Relaxed structures from a DFT study of Ti on Mo's site beside a vacancy of Te in free-standing monolayer 2H-MoTe2

They can include metastable forms and reference structures, such as a clean host or a free molecule. Learned potentials proposed many of the starting structures, and made any amorphous part.

A slab (Mo35Te71Ti, net moment 2 μB), relaxed in HSE06:
107
Lattice="21.0747 0 0 -10.5374 18.2512 0 0 0 20" pbc="T T F"
Te -1.767 5.143 8.131
Te -8.712 17.172 8.119
Te 3.546 2.044 8.217
Te 17.518 2.016 8.205
Te 1.791 5.094 8.206
Te 8.713 17.183 8.178
Te 7.043 2.035 8.273
Te 10.535 2.031 8.301
Te 14.03 2.029 8.275
Te 5.272 5.082 8.305
Te 8.786 5.078 8.298
Te 12.295 5.074 8.296
Te 15.814 5.081 8.295
Te -3.52 8.133 8.277
Te 0.006 8.109 8.309
Te 3.523 8.122 8.281
Te 7.031 8.118 8.296
Te 10.54 8.113 8.307
Te 14.048 8.117 8.292
Te 5.262 11.144 8.3
Te 8.782 11.149 8.296
Te 12.3 11.147 8.293
Te -5.263 11.152 8.303
Te -1.756 11.16 8.286
Te 1.754 11.155 8.289
Te -7.011 14.173 8.277
Te -3.51 14.194 8.289
Te -0.005 14.192 8.301
Te 3.5 14.185 8.288
Te 7.006 14.166 8.271
Te 10.546 14.187 8.279
Te -5.252 17.239 8.284
Te -1.752 17.235 8.285
Te 1.741 17.232 8.286
Te 5.222 17.218 8.258
Te 0 2.015 8.381
Mo -1.851 3.209 9.933
Ti 10.606 18.011 9.904
Mo 3.49 0.041 10.013
Mo 15.812 3.022 10.046
Mo 1.819 3.121 9.97
Mo -0.005 5.995 10.028
Mo -3.453 6.092 10.048
Mo -8.763 15.223 10.042
Mo 8.767 15.189 10.039
Mo 6.985 18.24 10.018
Mo 7.04 0.015 10.068
Mo 14.037 0.001 10.066
Mo 5.273 3.023 10.057
Mo 8.774 3.049 10.082
Mo 12.3 3.044 10.081
Mo 3.475 6.098 10.07
Mo 7.034 6.097 10.085
Mo 10.542 6.081 10.089
Mo 14.053 6.094 10.078
Mo -1.774 9.134 10.071
Mo 1.782 9.129 10.076
Mo 5.269 9.113 10.087
Mo 8.779 9.129 10.09
Mo 12.301 9.128 10.089
Mo 15.806 9.117 10.084
Mo -7.024 12.164 10.083
Mo -3.502 12.172 10.084
Mo -0.002 12.156 10.083
Mo 3.503 12.164 10.083
Mo 7.017 12.161 10.08
Mo 10.545 12.167 10.075
Mo -5.274 15.204 10.068
Mo -1.765 15.215 10.081
Mo 1.756 15.21 10.08
Mo 5.263 15.207 10.063
Mo -0.004 18.245 10.081
Te 3.466 2.04 11.816
Te 17.632 2.019 11.797
Te 1.727 5.028 11.849
Te 5.255 5.064 11.837
Te 15.843 5.062 11.824
Te 0.002 8.064 11.81
Te 10.545 14.225 11.828
Te 5.266 17.241 11.842
Te -5.3 17.267 11.819
Te 8.788 17.267 11.794
Te 7.017 2.03 11.866
Te 10.538 2.03 11.863
Te 14.069 2.028 11.857
Te -1.722 5.034 11.873
Te 8.781 5.072 11.875
Te 12.306 5.069 11.872
Te -3.503 8.098 11.86
Te 3.509 8.105 11.876
Te 7.027 8.114 11.881
Te 10.541 8.113 11.874
Te 14.055 8.109 11.877
Te -1.755 11.147 11.873
Te 1.753 11.147 11.874
Te -5.264 11.153 11.867
Te 5.265 11.15 11.869
Te 8.785 11.164 11.869
Te 12.295 11.159 11.874
Te -7.036 14.21 11.856
Te -3.523 14.204 11.868
Te -0.004 14.194 11.863
Te 3.515 14.197 11.864
Te 7.029 14.202 11.853
Te -1.765 17.241 11.869
Te 1.756 17.239 11.866
Te -8.799 17.289 11.852

A slab (Mo35Te71Ti, net moment 4 μB), relaxed in HSE06:
107
Lattice="21.0747 0 0 -10.5374 18.2512 0 0 0 20" pbc="T T F"
Te -1.774 5.161 8.133
Te 1.774 5.162 8.133
Te 3.587 1.999 8.164
Te 17.488 1.999 8.164
Te -8.714 17.182 8.174
Te 8.713 17.183 8.174
Te 7.054 2.025 8.265
Te 10.537 2.027 8.283
Te 14.021 2.025 8.265
Te 5.267 5.082 8.277
Te 8.786 5.074 8.283
Te 12.289 5.074 8.284
Te 15.807 5.081 8.277
Te -3.524 8.141 8.265
Te 0 8.128 8.289
Te 3.524 8.141 8.265
Te 7.03 8.118 8.285
Te 10.538 8.113 8.292
Te 14.045 8.118 8.284
Te 8.779 11.149 8.292
Te 12.296 11.149 8.292
Te -5.263 11.152 8.289
Te -1.755 11.165 8.28
Te 1.755 11.165 8.28
Te 5.264 11.152 8.288
Te -7.01 14.169 8.274
Te -3.504 14.187 8.285
Te 0 14.193 8.289
Te 3.504 14.188 8.285
Te 7.011 14.169 8.274
Te 10.538 14.187 8.273
Te -5.226 17.216 8.256
Te -1.743 17.23 8.279
Te 1.742 17.23 8.279
Te 5.225 17.216 8.256
Te 0 2.049 8.414
Mo 1.942 3.193 9.907
Mo 19.133 3.193 9.909
Ti 10.537 18.043 9.922
Mo 3.558 0.006 10.018
Mo 17.517 0.005 10.017
Mo 5.266 3.018 10.03
Mo 15.809 3.018 10.031
Mo 0 6.034 10.016
Mo -3.474 6.101 10.034
Mo 3.474 6.101 10.034
Mo -8.77 15.195 10.044
Mo 8.771 15.196 10.044
Mo 10.537 0 10.072
Mo 14.037 -0.002 10.058
Mo 8.785 3.043 10.069
Mo 12.29 3.043 10.069
Mo 7.026 6.089 10.065
Mo 10.537 6.084 10.076
Mo 14.049 6.089 10.065
Mo -1.775 9.139 10.062
Mo 1.775 9.139 10.062
Mo 5.271 9.124 10.074
Mo 8.782 9.123 10.08
Mo 12.293 9.123 10.08
Mo 15.804 9.124 10.075
Mo -7.015 12.159 10.077
Mo -3.507 12.166 10.077
Mo 0 12.165 10.076
Mo 3.507 12.166 10.077
Mo 7.015 12.159 10.077
Mo 10.538 12.172 10.072
Mo -5.265 15.209 10.063
Mo -1.754 15.209 10.075
Mo 1.754 15.21 10.075
Mo 5.266 15.209 10.062
Mo -3.5 18.249 10.058
Te 3.473 2.021 11.809
Te 7.013 2.031 11.842
Te 14.062 2.031 11.843
Te 17.602 2.02 11.809
Te -1.733 5.032 11.84
Te 1.733 5.032 11.839
Te 5.238 5.061 11.811
Te 15.837 5.06 11.811
Te 0 8.08 11.806
Te 10.537 14.219 11.837
Te -5.264 17.242 11.839
Te 5.264 17.243 11.838
Te -8.776 17.273 11.818
Te 8.776 17.273 11.818
Te 10.537 2.03 11.859
Te 8.775 5.07 11.859
Te 12.3 5.07 11.859
Te -3.507 8.101 11.852
Te 3.507 8.101 11.852
Te 7.023 8.106 11.864
Te 10.538 8.11 11.867
Te 14.052 8.106 11.865
Te -5.263 11.149 11.866
Te -1.754 11.149 11.866
Te 1.754 11.149 11.865
Te 5.263 11.149 11.866
Te 8.782 11.156 11.863
Te 12.293 11.156 11.863
Te -7.029 14.2 11.851
Te -3.515 14.197 11.86
Te 0 14.194 11.863
Te 3.515 14.197 11.859
Te 7.03 14.2 11.85
Te -1.756 17.24 11.86
Te 1.756 17.24 11.859

A slab (Mo35Te71Ti), relaxed in HSE06:
107
Lattice="21.0747 0 0 -10.5374 18.2512 0 0 0 20" pbc="T T F"
Te -8.685 17.16 8.109
Te 8.686 17.154 8.133
Te 3.558 2.041 8.209
Te 17.512 2.029 8.207
Te -1.783 5.13 8.184
Te 1.788 5.111 8.205
Te 7.048 2.035 8.267
Te 10.536 2.033 8.303
Te 14.024 2.031 8.261
Te 5.268 5.086 8.317
Te 8.784 5.083 8.292
Te 12.294 5.082 8.295
Te 15.811 5.085 8.318
Te -3.519 8.132 8.287
Te 0.001 8.099 8.336
Te 3.52 8.127 8.286
Te 7.029 8.121 8.295
Te 10.539 8.119 8.316
Te 14.048 8.122 8.293
Te -5.259 11.146 8.314
Te 5.258 11.142 8.311
Te -1.752 11.152 8.292
Te 1.752 11.15 8.293
Te 8.778 11.152 8.293
Te 12.299 11.151 8.292
Te -6.991 14.158 8.26
Te -3.5 14.185 8.287
Te -0.002 14.187 8.307
Te 3.498 14.182 8.287
Te 6.989 14.156 8.26
Te 10.541 14.199 8.306
Te -5.239 17.23 8.285
Te -1.746 17.232 8.279
Te 1.742 17.231 8.281
Te 5.228 17.222 8.271
Te -0.008 1.993 8.528
Ti 10.559 17.878 9.889
Mo 3.505 0.04 10.007
Mo 17.541 0.014 10.01
Mo 15.789 3.006 10.05
Mo 1.866 3.154 9.983
Mo 19.193 3.187 9.972
Mo -8.71 15.221 10.035
Mo 8.713 15.205 10.036
Mo 7.052 0.015 10.064
Mo 14.027 0.013 10.063
Mo 5.278 3.013 10.055
Mo 12.306 3.05 10.077
Mo 8.77 3.055 10.078
Mo 0 5.98 10.057
Mo -3.449 6.109 10.076
Mo 3.462 6.108 10.079
Mo 7.04 6.104 10.086
Mo 10.538 6.078 10.089
Mo 14.039 6.107 10.085
Mo -1.784 9.137 10.087
Mo 1.786 9.133 10.087
Mo 5.268 9.107 10.093
Mo 8.771 9.137 10.092
Mo 12.308 9.136 10.092
Mo 15.806 9.108 10.094
Mo -0.001 12.149 10.089
Mo -7.024 12.169 10.084
Mo -3.492 12.17 10.089
Mo 3.494 12.167 10.088
Mo 7.02 12.166 10.083
Mo 10.54 12.156 10.075
Mo -5.267 15.187 10.065
Mo -1.764 15.216 10.081
Mo 1.761 15.213 10.08
Mo 5.263 15.191 10.065
Mo -0.003 18.24 10.077
Te 3.485 2.036 11.828
Te 17.596 2.037 11.819
Te 5.256 5.063 11.829
Te 15.826 5.059 11.822
Te 0.001 8.066 11.82
Te 10.542 14.243 11.794
Te -8.783 17.27 11.836
Te -5.289 17.26 11.81
Te 5.275 17.252 11.825
Te 8.782 17.265 11.816
Te 7.024 2.029 11.865
Te 10.537 2.031 11.854
Te 14.052 2.026 11.866
Te -1.736 5.043 11.891
Te 1.741 5.037 11.88
Te 8.78 5.073 11.878
Te 12.299 5.071 11.875
Te -3.51 8.109 11.886
Te 3.512 8.109 11.888
Te 7.028 8.115 11.887
Te 10.539 8.117 11.868
Te 14.049 8.114 11.89
Te 1.753 11.149 11.885
Te -5.264 11.154 11.866
Te -1.753 11.15 11.887
Te 5.263 11.151 11.867
Te 8.784 11.168 11.876
Te 12.292 11.166 11.878
Te -7.02 14.203 11.867
Te -3.515 14.203 11.871
Te -0.001 14.196 11.861
Te 3.513 14.2 11.87
Te 7.017 14.198 11.867
Te -1.76 17.242 11.87
Te 1.757 17.241 11.866

A slab (Mo35Te71Ti, charge +2, net moment 2 μB), relaxed in HSE06:
107
Lattice="21.0747 0 0 -10.5374 18.2512 0 0 0 20" pbc="T T F"
Te 7.011 2.037 8.142
Te 10.538 2.032 8.13
Te 14.064 2.037 8.142
Te -1.719 5.041 8.11
Te 1.718 5.041 8.109
Te 8.776 5.071 8.132
Te 12.299 5.071 8.131
Te -3.508 8.101 8.14
Te 3.509 8.1 8.141
Te 7.027 8.11 8.128
Te 10.537 8.104 8.118
Te 14.047 8.111 8.128
Te 8.787 11.149 8.14
Te 12.287 11.149 8.139
Te -5.266 11.15 8.129
Te -1.757 11.151 8.134
Te 1.758 11.15 8.134
Te 5.267 11.15 8.13
Te -3.524 14.203 8.139
Te 0.001 14.196 8.137
Te 3.525 14.203 8.141
Te 10.536 14.205 8.148
Te -1.762 17.245 8.14
Te 1.763 17.245 8.14
Te 3.448 2.041 8.2
Te 17.627 2.041 8.2
Te 5.244 5.066 8.16
Te 15.83 5.068 8.158
Te 0 8.06 8.195
Te -7.055 14.207 8.18
Te 7.055 14.208 8.18
Te -8.808 17.283 8.185
Te -5.282 17.259 8.163
Te 5.285 17.259 8.164
Te 8.809 17.28 8.182
Mo 7.022 0.016 9.937
Mo 10.538 0.009 9.924
Mo 14.053 0.015 9.937
Mo 8.78 3.043 9.924
Mo 12.295 3.044 9.923
Mo 15.818 3.038 9.949
Mo -3.458 6.069 9.94
Mo 3.456 6.069 9.941
Mo 7.017 6.089 9.924
Mo 10.538 6.088 9.918
Mo 14.058 6.089 9.923
Mo -1.778 9.128 9.932
Mo 1.778 9.128 9.933
Mo 5.273 9.119 9.922
Mo 8.793 9.114 9.92
Mo 12.281 9.115 9.92
Mo 15.803 9.119 9.922
Mo 7.022 12.141 9.93
Mo 14.052 12.139 9.929
Mo -3.516 12.168 9.924
Mo 0.001 12.162 9.925
Mo 3.516 12.168 9.925
Mo 10.538 12.183 9.94
Mo -5.269 15.225 9.942
Mo -1.76 15.211 9.925
Mo 1.76 15.212 9.926
Mo 5.272 15.225 9.944
Mo 3.51 0.011 9.986
Mo 17.567 0.013 9.987
Mo 5.258 3.035 9.95
Mo -1.812 3.204 10.037
Mo 1.814 3.206 10.038
Mo 0 5.967 9.976
Mo 8.846 15.215 9.98
Mo 12.226 15.216 9.979
Ti 10.532 17.929 10.14
Te 0 2.016 11.62
Te 7.04 2.039 11.73
Te 10.538 2.034 11.715
Te 14.036 2.04 11.729
Te 5.262 5.083 11.715
Te 8.783 5.075 11.709
Te 12.293 5.075 11.709
Te 15.812 5.084 11.715
Te -3.522 8.119 11.722
Te 0 8.103 11.695
Te 3.523 8.119 11.722
Te 7.031 8.112 11.714
Te 10.538 8.101 11.718
Te 14.044 8.113 11.712
Te -5.261 11.143 11.719
Te 5.262 11.143 11.719
Te 8.78 11.132 11.718
Te 12.295 11.132 11.718
Te -1.757 11.159 11.719
Te 1.758 11.159 11.72
Te -7.023 14.167 11.716
Te -3.508 14.192 11.72
Te 0 14.195 11.712
Te 3.509 14.192 11.72
Te 7.023 14.168 11.719
Te -5.235 17.239 11.744
Te -1.748 17.24 11.715
Te 1.749 17.24 11.716
Te 5.237 17.24 11.744
Te 3.531 2.044 11.785
Te 17.543 2.046 11.784
Te 10.537 14.162 11.782
Te -1.776 5.117 11.85
Te 1.775 5.119 11.852
Te -8.698 17.176 11.885
Te 8.698 17.177 11.891

A slab (Mo35Te71Ti, charge -1, net moment 1 μB), relaxed in r2SCAN+rVV10:
107
Lattice="21.2375 0 0 -10.6187 18.3922 0 0 0 20" pbc="T T F"
Te 3.596 2.015 8.105
Te 17.638 2.014 8.105
Te -1.776 5.129 8.103
Te 1.773 5.128 8.104
Te -8.771 17.378 8.095
Te 8.768 17.377 8.095
Te 7.119 2.039 8.179
Te 14.116 2.039 8.179
Te 8.847 5.122 8.196
Te 12.387 5.122 8.196
Te -3.543 8.204 8.171
Te 3.54 8.203 8.172
Te 7.078 8.184 8.196
Te 14.156 8.184 8.196
Te -1.762 11.238 8.189
Te 1.759 11.237 8.189
Te 8.848 11.265 8.196
Te 12.386 11.265 8.196
Te -7.03 14.285 8.156
Te -3.518 14.297 8.192
Te -0.002 14.295 8.243
Te 3.515 14.296 8.192
Te 7.028 14.284 8.156
Te -1.755 17.358 8.188
Te 1.752 17.358 8.188
Te 10.617 2.043 8.253
Te 5.274 5.1 8.315
Te 15.961 5.1 8.315
Te -0.001 8.129 8.309
Te 10.617 8.194 8.251
Te -5.301 11.241 8.252
Te 5.298 11.241 8.252
Te 10.617 14.396 8.332
Te -5.287 17.373 8.287
Te 5.284 17.372 8.286
Mo 7.169 0.033 10.007
Mo 14.066 0.032 10.007
Mo 3.502 0.089 10.001
Mo 17.732 0.087 10
Te -0.002 1.96 9.956
Mo 5.335 2.928 10.005
Mo 15.9 2.928 10.005
Mo 8.82 3.095 10.008
Mo 12.415 3.095 10.008
Mo 2.203 3.3 10.002
Mo 19.03 3.302 10.002
Mo -0.001 5.946 10.004
Mo 10.617 6.106 10.008
Mo -3.411 6.226 10.006
Mo 3.408 6.225 10.006
Mo 7.124 6.169 10.007
Mo 14.11 6.168 10.007
Mo -1.84 9.23 10.008
Mo 1.837 9.23 10.008
Mo 5.299 9.156 10.008
Mo 8.81 9.237 10.007
Mo 12.424 9.237 10.007
Mo 15.935 9.156 10.008
Mo -0.001 12.217 10.008
Mo 10.617 12.238 10.005
Mo -7.1 12.295 10.006
Mo -3.486 12.279 10.008
Mo 3.482 12.279 10.008
Mo 7.097 12.295 10.006
Mo -5.292 15.244 10.005
Mo 5.289 15.244 10.005
Mo -1.791 15.341 10.008
Mo 1.788 15.34 10.008
Mo -8.652 15.38 10.002
Mo 8.649 15.38 10.002
Ti 10.618 17.68 9.994
Mo -0.001 18.34 10.008
Te 5.273 5.098 11.698
Te 15.962 5.098 11.698
Te -0.001 8.126 11.704
Te 10.617 14.398 11.673
Te -5.292 17.374 11.722
Te 5.289 17.373 11.722
Te 7.116 2.039 11.835
Te 10.617 2.044 11.764
Te 14.118 2.038 11.835
Te 8.847 5.122 11.819
Te 12.387 5.122 11.819
Te -3.543 8.202 11.843
Te 3.54 8.202 11.843
Te 7.078 8.184 11.819
Te 10.617 8.194 11.763
Te 14.156 8.185 11.818
Te -5.302 11.242 11.762
Te -1.762 11.237 11.827
Te 1.759 11.237 11.827
Te 5.299 11.242 11.762
Te 8.849 11.267 11.816
Te 12.385 11.267 11.815
Te -3.52 14.298 11.822
Te -0.001 14.296 11.774
Te 3.517 14.298 11.822
Te -1.757 17.359 11.828
Te 1.754 17.359 11.828
Te 3.591 2.013 11.9
Te 17.644 2.012 11.899
Te -1.774 5.124 11.905
Te 1.771 5.123 11.904
Te -7.034 14.288 11.853
Te 7.031 14.288 11.853
Te -8.778 17.384 11.901
Te 8.776 17.384 11.901

A slab (Mo35Te71Ti, charge -1, net moment 1 μB), relaxed in r2SCAN+rVV10:
107
Lattice="21.2375 0 0 -10.6187 18.3922 0 0 0 20" pbc="T T F"
Te 8.841 5.114 8.136
Te 12.397 5.114 8.136
Te -3.524 8.161 8.147
Te 3.525 8.161 8.147
Te 7.072 8.182 8.134
Te 10.619 8.187 8.142
Te 14.166 8.181 8.135
Te -1.764 11.23 8.148
Te 1.764 11.23 8.147
Te 8.848 11.263 8.142
Te 12.39 11.263 8.142
Te -7.074 14.321 8.148
Te 7.074 14.321 8.148
Te -1.778 17.375 8.148
Te 1.778 17.375 8.147
Te 7.054 2.047 8.153
Te 10.619 2.046 8.154
Te 14.184 2.047 8.153
Te 3.444 2.054 8.207
Te 17.794 2.054 8.208
Te -1.725 5.044 8.182
Te 1.725 5.043 8.181
Te 5.281 5.104 8.174
Te 15.958 5.104 8.175
Te 0 8.119 8.204
Te -5.3 11.243 8.153
Te 5.301 11.243 8.152
Te -3.542 14.314 8.152
Te 0 14.305 8.159
Te 3.543 14.314 8.152
Te 10.619 14.362 8.208
Te -8.872 17.426 8.205
Te -5.346 17.399 8.203
Te 5.346 17.399 8.203
Te 8.873 17.426 8.206
Mo 8.836 3.077 9.935
Mo 12.402 3.077 9.935
Mo 7.08 6.146 9.934
Mo 10.619 6.132 9.927
Mo 14.158 6.146 9.934
Mo -5.301 9.185 9.936
Mo 5.301 9.186 9.936
Mo 8.838 9.21 9.929
Mo 12.399 9.21 9.93
Mo 0 12.249 9.945
Mo -7.072 12.27 9.941
Mo -3.523 12.265 9.942
Mo 3.523 12.264 9.942
Mo 7.072 12.27 9.941
Mo 10.619 12.261 9.944
Mo -1.773 15.334 9.945
Mo 1.774 15.334 9.945
Mo 0 18.384 9.94
Mo 7.094 0.012 9.954
Mo 14.144 0.012 9.954
Mo 3.522 0.053 10.015
Mo 17.715 0.052 10.015
Mo 5.292 3.054 9.963
Mo 15.947 3.053 9.963
Mo -3.495 6.139 9.96
Mo 0 6.052 10.005
Mo 3.496 6.139 9.959
Mo -1.784 9.196 9.953
Mo 1.784 9.196 9.952
Mo -8.783 15.335 9.978
Mo -5.308 15.313 9.959
Mo 5.309 15.313 9.959
Mo 8.783 15.334 9.979
Mo -1.778 3.124 10.07
Mo 1.778 3.123 10.069
Ti 10.62 18.253 10.106
Te 0 2.021 11.741
Te 7.086 2.055 11.746
Te 10.619 2.052 11.717
Te 14.153 2.054 11.746
Te 5.307 5.121 11.725
Te 8.849 5.12 11.725
Te 12.389 5.12 11.725
Te 15.931 5.12 11.725
Te -3.544 8.183 11.75
Te 0 8.169 11.735
Te 3.544 8.182 11.749
Te 7.08 8.183 11.729
Te 10.619 8.185 11.712
Te 14.157 8.183 11.729
Te -5.302 11.237 11.724
Te -1.767 11.24 11.745
Te 1.768 11.24 11.745
Te 5.302 11.237 11.724
Te 8.846 11.247 11.732
Te 12.391 11.247 11.732
Te -3.529 14.303 11.744
Te 0 14.305 11.73
Te 3.53 14.303 11.744
Te 10.619 14.324 11.72
Te -5.296 17.374 11.747
Te -1.763 17.373 11.744
Te 1.764 17.373 11.745
Te 5.296 17.373 11.747
Te 3.554 2.072 11.817
Te 17.684 2.071 11.818
Te -1.792 5.124 11.837
Te 1.794 5.124 11.835
Te -7.053 14.285 11.768
Te 7.054 14.285 11.768
Te -8.803 17.322 11.866
Te 8.804 17.323 11.865

A slab (Mo35Te71Ti, charge -1, net moment 3 μB), relaxed in r2SCAN+rVV10:
107
Lattice="21.2375 0 0 -10.6187 18.3922 0 0 0 20" pbc="T T F"
Te 7.068 2.039 8.139
Te 10.619 2.041 8.138
Te 14.178 2.044 8.145
Te 8.84 5.106 8.124
Te 12.397 5.107 8.13
Te -3.53 8.163 8.143
Te 3.529 8.167 8.13
Te 7.07 8.169 8.126
Te 10.617 8.174 8.128
Te 14.164 8.17 8.126
Te -5.302 11.243 8.135
Te -1.766 11.237 8.129
Te 1.768 11.238 8.13
Te 5.304 11.24 8.132
Te 8.848 11.249 8.127
Te 12.389 11.247 8.128
Te -7.085 14.32 8.144
Te -3.542 14.313 8.134
Te 0.001 14.306 8.138
Te 3.546 14.311 8.134
Te 7.088 14.319 8.141
Te -8.855 17.421 8.149
Te -1.771 17.37 8.131
Te 1.777 17.372 8.135
Te 3.483 2.028 8.165
Te 17.767 2.037 8.195
Te -1.741 5.065 8.161
Te 1.741 5.051 8.184
Te 5.269 5.088 8.192
Te 15.964 5.094 8.185
Te 0.003 8.142 8.191
Te 10.626 14.335 8.157
Te -5.33 17.392 8.187
Te 5.32 17.381 8.163
Te 8.877 17.429 8.198
Mo 7.11 0.007 9.942
Mo 14.149 0.003 9.942
Mo 8.844 3.071 9.925
Mo 12.394 3.065 9.926
Mo 7.088 6.135 9.927
Mo 10.616 6.124 9.918
Mo 14.156 6.137 9.931
Mo -5.31 9.194 9.925
Mo -1.785 9.214 9.94
Mo 1.795 9.213 9.938
Mo 5.301 9.191 9.923
Mo 8.842 9.2 9.916
Mo 12.392 9.197 9.917
Mo -7.076 12.261 9.924
Mo -3.526 12.267 9.926
Mo 0 12.258 9.927
Mo 3.533 12.267 9.924
Mo 7.073 12.261 9.923
Mo 10.62 12.264 9.926
Mo -5.305 15.314 9.941
Mo -1.77 15.331 9.929
Mo 1.775 15.329 9.928
Mo 5.307 15.325 9.939
Mo 0.001 18.381 9.927
Mo 3.524 0.03 9.992
Mo 17.674 0.003 9.988
Mo 5.305 3.006 9.96
Mo 15.934 3.031 9.967
Mo -3.493 6.148 9.965
Mo -0.014 6.083 9.986
Mo 3.488 6.17 9.961
Mo -8.836 15.332 9.955
Mo 8.843 15.319 9.954
Mo 1.94 3.138 10.079
Mo 19.309 3.209 10.102
Ti 10.697 18.249 10.069
Te 0.004 2.066 11.625
Te 7.107 2.041 11.742
Te 10.617 2.043 11.712
Te 14.134 2.042 11.743
Te 5.3 5.108 11.704
Te 8.85 5.112 11.72
Te 12.384 5.112 11.717
Te 15.931 5.116 11.722
Te -3.549 8.203 11.74
Te 0.004 8.19 11.717
Te 3.548 8.202 11.748
Te 7.079 8.177 11.715
Te 10.616 8.175 11.703
Te 14.155 8.181 11.719
Te -5.305 11.243 11.713
Te 5.306 11.239 11.713
Te 8.847 11.239 11.713
Te 12.389 11.237 11.714
Te -1.767 11.252 11.731
Te 1.771 11.252 11.728
Te -7.07 14.289 11.734
Te -3.53 14.303 11.728
Te 0.002 14.305 11.717
Te 3.536 14.301 11.726
Te 7.073 14.289 11.733
Te 10.624 14.302 11.728
Te -5.288 17.366 11.729
Te -1.757 17.364 11.733
Te 1.762 17.365 11.729
Te 5.279 17.354 11.749
Te 3.609 2.028 11.849
Te 17.635 2.022 11.84
Te 1.785 5.167 11.837
Te 8.82 17.337 11.81
Te -1.787 5.199 11.876
Te -8.804 17.322 11.863

A slab (Mo35Te71Ti, charge -1, net moment 5 μB), relaxed in r2SCAN+rVV10:
107
Lattice="21.2375 0 0 -10.6187 18.3922 0 0 0 20" pbc="T T F"
Te -1.749 5.259 8.032
Te 3.57 2.015 8.14
Te 1.745 5.18 8.092
Te -8.792 17.341 8.15
Te 8.766 17.288 8.114
Te 7.109 2.044 8.193
Te 10.632 2.045 8.217
Te 14.161 2.029 8.187
Te 17.727 1.971 8.215
Te 8.855 5.109 8.208
Te 12.414 5.103 8.214
Te 3.542 8.21 8.184
Te 7.081 8.168 8.204
Te 10.628 8.165 8.223
Te 14.169 8.176 8.203
Te -3.551 8.255 8.172
Te 5.291 11.226 8.219
Te 8.846 11.224 8.211
Te 12.395 11.232 8.21
Te -5.303 11.257 8.215
Te -1.771 11.278 8.193
Te 1.757 11.261 8.192
Te -7.064 14.285 8.192
Te -3.538 14.319 8.206
Te -0.007 14.315 8.217
Te 3.518 14.288 8.204
Te 7.042 14.253 8.196
Te 10.615 14.295 8.233
Te 5.251 17.319 8.179
Te -5.282 17.371 8.225
Te -1.76 17.374 8.201
Te 1.762 17.369 8.212
Te 5.273 5.108 8.272
Te 15.995 5.11 8.276
Te -0.002 8.201 8.282
Mo 3.567 0.017 10.001
Mo 7.114 0.015 10.005
Te -0.069 2.03 9.984
Mo 5.33 2.987 10.003
Mo 15.909 2.986 10.002
Mo 8.855 3.067 10.005
Mo 12.412 3.052 10.005
Mo 2.173 3.383 10
Mo 19.033 3.57 9.998
Mo -0.008 6.057 10.001
Mo 7.096 6.142 10.005
Mo 10.631 6.111 10.006
Mo 3.439 6.21 10.004
Mo 14.169 6.151 10.005
Mo -3.421 6.276 10.003
Mo -5.31 9.213 10.005
Mo 5.307 9.178 10.006
Mo 8.843 9.185 10.006
Mo 12.407 9.193 10.006
Mo -1.83 9.268 10.005
Mo 1.822 9.252 10.005
Mo 7.062 12.232 10.005
Mo 10.621 12.236 10.005
Mo -7.071 12.262 10.005
Mo -3.525 12.286 10.006
Mo -0.005 12.267 10.006
Mo 3.509 12.258 10.006
Mo -8.798 15.291 10.002
Mo -5.311 15.316 10.004
Mo -1.776 15.343 10.006
Mo 1.767 15.325 10.006
Mo 5.28 15.288 10.004
Mo 8.783 15.257 10.002
Ti 10.556 17.845 9.995
Mo 6.989 18.253 10
Mo -0.004 18.387 10.006
Mo 3.53 18.388 10.004
Te 5.272 5.107 11.736
Te 15.997 5.109 11.73
Te -0.002 8.198 11.725
Te 7.107 2.044 11.816
Te 10.632 2.046 11.794
Te 14.164 2.03 11.821
Te 17.731 1.971 11.784
Te 8.855 5.108 11.803
Te 12.415 5.103 11.797
Te 3.541 8.208 11.826
Te 7.08 8.168 11.808
Te 10.628 8.165 11.789
Te 14.169 8.175 11.808
Te -3.55 8.252 11.836
Te 5.292 11.226 11.793
Te 8.847 11.225 11.8
Te 12.395 11.233 11.801
Te -5.304 11.257 11.796
Te -1.771 11.277 11.818
Te 1.757 11.26 11.819
Te -7.066 14.287 11.815
Te -3.539 14.319 11.804
Te -0.007 14.315 11.795
Te 3.519 14.289 11.807
Te 7.044 14.256 11.811
Te 10.615 14.298 11.773
Te -8.797 17.346 11.848
Te 5.254 17.321 11.826
Te -5.285 17.372 11.781
Te -1.761 17.375 11.81
Te 1.764 17.37 11.799
Te 3.566 2.014 11.862
Te 1.743 5.176 11.91
Te 8.771 17.293 11.883
Te -1.748 5.254 11.968
